Relaxed crystal structures

MgAlSbSe (R3m), relaxed in r2SCAN+rVV10:
{"group": "R3m", "cell": {"a": 4.29, "c": 20.979}, "sites": [["Mg", "3a", 0, 0, 0], ["Al", "3a", 0, 0, 0.4905], ["Sb", "3a", 0, 0, 0.8667], ["Se", "3a", 0, 0, 0.3733]]}

LiSr3AlSb2Se2 (P2/m), relaxed in r2SCAN+rVV10:
{"group": "P2/m", "cell": {"a": 7.822, "b": 4.466, "c": 15.077, "beta": 99.64}, "sites": [["Sr", "1a", 0, 0, 0], ["Sr", "1e", 0.5, 0.5, 0], ["Se", "2m", 0.7065, 0, 0.1195], ["Se", "2n", 0.2052, 0.5, 0.1195], ["Sr", "2m", 0.409, 0, 0.2377], ["Sr", "2n", 0.9129, 0.5, 0.2395], ["Sb", "2m", 0.1191, 0, 0.3824], ["Sb", "2n", 0.6233, 0.5, 0.3758], ["Al", "2m", 0.8089, 0, 0.4357], ["Li", "2n", 0.3096, 0.5, 0.438]]}

LiCa3AlAs2Se2 (P2/m), relaxed in r2SCAN+rVV10:
{"group": "P2/m", "cell": {"a": 7.272, "b": 4.14, "c": 13.972, "beta": 99.88}, "sites": [["Ca", "1a", 0, 0, 0], ["Ca", "1e", 0.5, 0.5, 0], ["Se", "2m", 0.7087, 0, 0.1237], ["Se", "2n", 0.208, 0.5, 0.1245], ["Ca", "2m", 0.4148, 0, 0.2472], ["Ca", "2n", 0.918, 0.5, 0.2487], ["As", "2m", 0.1185, 0, 0.3824], ["As", "2n", 0.6303, 0.5, 0.3761], ["Al", "2m", 0.8119, 0, 0.4369], ["Li", "2n", 0.314, 0.5, 0.4361]]}

Li3Ca2AlAs2Se2 (P2/m), relaxed in r2SCAN+rVV10:
{"group": "P2/m", "cell": {"a": 7.283, "b": 4.142, "c": 13.824, "beta": 89.96}, "sites": [["Li", "2m", 0.1642, 0, 0.0613], ["Li", "2n", 0.6669, 0.5, 0.0626], ["Se", "2m", 0.8336, 0, 0.125], ["Se", "2n", 0.3331, 0.5, 0.125], ["Ca", "2m", 0.4982, 0, 0.2482], ["Ca", "2n", 0.0018, 0.5, 0.2498], ["As", "2m", 0.1574, 0, 0.3831], ["As", "2n", 0.6715, 0.5, 0.3765], ["Al", "2m", 0.8329, 0, 0.4371], ["Li", "2n", 0.3351, 0.5, 0.4363]]}

LiSr3AlAs2Se2 (P2/m), relaxed in r2SCAN+rVV10:
{"group": "P2/m", "cell": {"a": 7.544, "b": 4.278, "c": 14.716, "beta": 99.7}, "sites": [["Sr", "1a", 0, 0, 0], ["Sr", "1e", 0.5, 0.5, 0], ["Se", "2m", 0.7094, 0, 0.126], ["Se", "2n", 0.2101, 0.5, 0.1268], ["Sr", "2m", 0.4183, 0, 0.2532], ["Sr", "2n", 0.9201, 0.5, 0.2522], ["As", "2m", 0.118, 0, 0.3898], ["As", "2n", 0.6368, 0.5, 0.3835], ["Al", "2m", 0.8156, 0, 0.4394], ["Li", "2n", 0.3131, 0.5, 0.4392]]}

Ca3Al2As2Se2 (R-3m), relaxed in r2SCAN+rVV10:
{"group": "R-3m", "cell": {"a": 4.05, "c": 46.005}, "sites": [["Ca", "3a", 0, 0, 0], ["Se", "6c", 0, 0, 0.3712], ["Ca", "6c", 0, 0, 0.7423], ["As", "6c", 0, 0, 0.117], ["Al", "6c", 0, 0, 0.4723]]}

NaCa3AlAs2Se2 (P2/m), relaxed in r2SCAN+rVV10:
{"group": "P2/m", "cell": {"a": 7.579, "b": 4.195, "c": 14.051, "beta": 101.48}, "sites": [["Ca", "1a", 0, 0, 0], ["Ca", "1e", 0.5, 0.5, 0], ["Se", "2m", 0.7133, 0, 0.1192], ["Se", "2n", 0.2118, 0.5, 0.124], ["Ca", "2m", 0.4297, 0, 0.2397], ["Ca", "2n", 0.9244, 0.5, 0.2454], ["As", "2m", 0.1059, 0, 0.3811], ["As", "2n", 0.6482, 0.5, 0.3648], ["Al", "2m", 0.819, 0, 0.435], ["Na", "2n", 0.3289, 0.5, 0.4312]]}

NaSr3AlAs2Se2 (P2/m), relaxed in r2SCAN+rVV10:
{"group": "P2/m", "cell": {"a": 7.816, "b": 4.335, "c": 14.762, "beta": 100.93}, "sites": [["Sr", "1a", 0, 0, 0], ["Sr", "1e", 0.5, 0.5, 0], ["Se", "2m", 0.7136, 0, 0.1223], ["Se", "2n", 0.2138, 0.5, 0.1259], ["Sr", "2m", 0.4311, 0, 0.2468], ["Sr", "2n", 0.9263, 0.5, 0.2489], ["As", "2m", 0.1075, 0, 0.3888], ["As", "2n", 0.6524, 0.5, 0.3734], ["Al", "2m", 0.8221, 0, 0.4374], ["Na", "2n", 0.3263, 0.5, 0.434]]}

NaCa3AlAs2Se2 (P21/c), relaxed in r2SCAN+rVV10:
{"group": "P2_1/a", "cell": {"a": 7.356, "b": 8.643, "c": 13.967, "beta": 99.71}, "sites": [["Ca", "4e", 0.7515, 0.1247, -0.0004], ["Se", "4e", 0.9525, 0.877, 0.1202], ["Se", "4e", 0.9577, 0.3711, 0.123], ["Ca", "4e", 0.6533, 0.8786, 0.2402], ["Ca", "4e", 0.667, 0.3784, 0.2452], ["As", "4e", 0.8965, 0.1094, 0.3794], ["As", "4e", 0.8469, 0.6477, 0.367], ["Al", "4e", 0.0523, 0.8668, 0.4348], ["Na", "4e", 0.0564, 0.3903, 0.4304]]}

LiCa3AlAs2Se2 (P21/c), relaxed in r2SCAN+rVV10:
{"group": "P2_1/a", "cell": {"a": 7.211, "b": 8.382, "c": 13.962, "beta": 99.94}, "sites": [["Ca", "4e", 0.7507, 0.125, -0.0008], ["Se", "4e", 0.9565, 0.8774, 0.124], ["Se", "4e", 0.9591, 0.3727, 0.124], ["Ca", "4e", 0.6602, 0.8768, 0.2461], ["Ca", "4e", 0.6714, 0.3735, 0.2494], ["As", "4e", 0.8882, 0.1169, 0.3818], ["As", "4e", 0.865, 0.6324, 0.3765], ["Al", "4e", 0.0593, 0.8677, 0.4371], ["Li", "4e", 0.0638, 0.3829, 0.4356]]}

NaCa3AlAs2Se2 (C2/c), relaxed in r2SCAN+rVV10:
{"group": "A2/a", "cell": {"a": 7.357, "b": 8.643, "c": 27.931, "beta": 99.71}, "sites": [["Ca", "4e", 0.25, 0.6256, 0], ["Ca", "4e", 0.25, 0.1249, 0], ["Se", "8f", 0.9541, 0.1274, 0.06], ["Se", "8f", 0.9565, 0.6207, 0.0616], ["Ca", "8f", 0.6537, 0.1286, 0.12], ["Ca", "8f", 0.6668, 0.6285, 0.1227], ["As", "8f", 0.8963, 0.3593, 0.1897], ["As", "8f", 0.847, 0.8979, 0.1834], ["Al", "8f", 0.0524, 0.1168, 0.2174], ["Na", "8f", 0.0563, 0.6403, 0.2152]]}

LiSr3AlSb2Se2 (P21/c), relaxed in r2SCAN+rVV10:
{"group": "P2_1/a", "cell": {"a": 7.775, "b": 9.023, "c": 15.083, "beta": 100.02}, "sites": [["Sr", "4e", 0.7511, 0.1251, -0.001], ["Se", "4e", 0.9555, 0.8777, 0.12], ["Se", "4e", 0.9581, 0.3731, 0.1188], ["Sr", "4e", 0.6591, 0.8767, 0.2374], ["Sr", "4e", 0.6686, 0.372, 0.2395], ["Sb", "4e", 0.8883, 0.1183, 0.382], ["Sb", "4e", 0.8687, 0.6282, 0.3759], ["Al", "4e", 0.0611, 0.867, 0.4357], ["Li", "4e", 0.0665, 0.3808, 0.4373]]}

LiSr3AlSb2Se2 (P21/c), relaxed in r2SCAN+rVV10:
{"group": "P2_1/a", "cell": {"a": 7.776, "b": 9.031, "c": 30.156, "beta": 100.04}, "sites": [["Sr", "4e", 0.7498, 0.875, 0], ["Se", "4e", 0.4562, 0.8748, 0.0597], ["Se", "4e", 0.4571, 0.3752, 0.0595], ["Sr", "4e", 0.1628, 0.8747, 0.1195], ["Sr", "4e", 0.1639, 0.3752, 0.119], ["Se", "4e", 0.8691, 0.8774, 0.1792], ["Se", "4e", 0.871, 0.3733, 0.1788], ["Sr", "4e", 0.5724, 0.8764, 0.2381], ["Sr", "4e", 0.5819, 0.3724, 0.239], ["Sb", "4e", 0.8014, 0.1183, 0.3101], ["Sb", "4e", 0.7819, 0.6286, 0.3076], ["Al", "4e", 0.9743, 0.8675, 0.3374], ["Li", "4e", 0.9796, 0.3808, 0.3377], ["Al", "4e", 0.8526, 0.1327, 0.4012], ["Li", "4e", 0.8474, 0.6196, 0.4011], ["Sb", "4e", 0.0254, 0.8832, 0.4287], ["Sb", "4e", 0.0454, 0.3705, 0.4311], ["Sr", "4e", 0.2598, 0.1263, 0.5011]]}

LiSr3AlSb2Se2 (R3m), relaxed in r2SCAN+rVV10:
{"group": "R3m", "cell": {"a": 4.487, "c": 44.773}, "sites": [["Sr", "3a", 0, 0, 0], ["Se", "3a", 0, 0, 0.708], ["Sr", "3a", 0, 0, 0.4127], ["Sb", "3a", 0, 0, 0.1285], ["Al", "3a", 0, 0, 0.8194], ["Li", "3a", 0, 0, 0.1934], ["Sb", "3a", 0, 0, 0.8768], ["Sr", "3a", 0, 0, 0.5874], ["Se", "3a", 0, 0, 0.2953]]}
